Relaxed point defects in WMg3O6 (R3)

Each is one defect in a periodic cell, named by the atoms that it adds and removes. Nearby atoms may have rearranged, and its site needn't be the most stable one. Unless it was free, the lattice is the bulk crystal's, which may come from another functional.

One O vacancy (Mg24O47W8), relaxed in r2SCAN:
79
Lattice="5.1283 8.8824 0 5.1283 -8.8824 0 0 5.9216 -9.2193" pbc="T T T"
O 4.45 -1.484 -8.323
O 6.749 0.151 -8.316
O 4.191 1.311 -8.317
O 1.899 2.965 -8.325
O 6.993 2.972 -8.303
O 4.22 4.598 -8.298
O 9.324 4.583 -8.335
O 1.637 5.773 -8.323
O 6.752 5.756 -8.315
O 4.451 7.414 -8.337
O 6.751 9.028 -8.323
O 4.19 10.22 -8.325
Mg 2.572 7.405 -7.463
Mg 7.692 7.386 -7.465
Mg 5.151 11.84 -7.465
Mg 5.074 2.926 -7.414
Mg 7.755 4.432 -6.887
Mg 5.131 0.014 -6.826
Mg 2.582 4.438 -6.813
Mg 5.137 8.877 -6.835
O 3.33 -0.221 -5.952
O 8.779 3.002 -5.953
O 6.193 -1.435 -5.927
O 5.881 1.691 -5.913
O 3.635 3.005 -5.937
O 0.784 4.248 -5.934
O 3.284 6.1 -5.929
O 8.394 6.065 -5.935
O 6.184 7.406 -5.945
O 3.349 8.682 -5.936
O 5.853 10.531 -5.934
Mg 5.119 -2.956 -5.188
Mg 2.582 1.493 -5.219
Mg 7.727 1.494 -5.203
Mg 5.114 5.904 -5.166
W 7.681 7.408 -4.651
W 5.166 2.947 -4.558
W 0.013 2.97 -4.646
W 2.561 7.415 -4.641
O 4.079 1.568 -3.795
O 6.836 2.908 -3.778
O 4.457 -4.425 -3.719
O 6.754 -2.804 -3.71
O 4.182 -1.632 -3.722
O 1.846 -0.013 -3.724
O 7.012 0.029 -3.722
O 9.316 1.636 -3.721
O 1.619 2.829 -3.702
O 4.489 4.449 -3.695
O 6.738 6.06 -3.727
O 4.185 7.252 -3.708
Mg 5.111 0.013 -2.875
Mg 7.726 4.487 -2.853
Mg 5.119 8.885 -2.857
Mg 2.567 4.449 -2.847
Mg 2.56 1.486 -2.253
Mg 5.136 -2.95 -2.231
Mg 7.71 1.485 -2.228
Mg 5.139 5.931 -2.218
O 6.197 -4.394 -1.314
O 3.354 -3.157 -1.317
O 5.85 -1.296 -1.338
O 3.629 0.036 -1.324
O 8.767 0.037 -1.326
O 0.781 1.282 -1.323
O 5.909 1.297 -1.346
O 3.276 3.135 -1.323
O 8.419 3.135 -1.326
O 6.204 4.478 -1.318
O 3.344 5.725 -1.319
O 5.857 7.573 -1.322
Mg 5.134 -5.917 -0.57
Mg 2.571 -1.482 -0.565
Mg 7.692 -1.472 -0.586
Mg 5.121 2.966 -0.572
W 7.687 -4.431 -0.025
W 0.015 0.004 -0.037
W 5.127 0.005 -0.048
W 7.694 4.434 -0.035
